Relaxed surfaces of PtSnS4 (P2/c)

Miller indices refer to the conventional cell with roughly a = 5.8 Å, b = 7.2 Å, c = 6.2 Å, beta = 92.9°. A slab's termination, or an adsorbate's site, needn't be the most stable one. Unless it was free, the lattice is the bulk crystal's, which may come from another functional.

A (100) slab (4 Pt, 16 S and 4 Sn atoms), relaxed in r2SCAN+rVV10:
24
Lattice="6.2072 0 0 0 7.1954 0 0 0 22.8462" pbc="T T F"
S 0.601 2.561 7.128
S 3.704 4.635 7.128
S 3.535 0.797 7.224
S 0.432 6.398 7.224
Pt 1.538 0.87 8.534
Sn 4.646 2.714 8.523
Sn 1.542 4.481 8.523
Pt 4.642 6.325 8.534
S 5.74 0.806 9.836
S 2.636 6.389 9.836
S 2.491 2.568 9.927
S 5.594 4.628 9.927
S 0.288 2.568 12.919
S 3.392 4.628 12.919
S 3.246 0.806 13.01
S 0.143 6.389 13.01
Pt 1.24 0.87 14.312
Sn 4.34 2.714 14.323
Sn 1.237 4.481 14.323
Pt 4.344 6.325 14.312
S 5.451 0.797 15.622
S 2.347 6.398 15.622
S 2.178 2.561 15.719
S 5.282 4.635 15.719
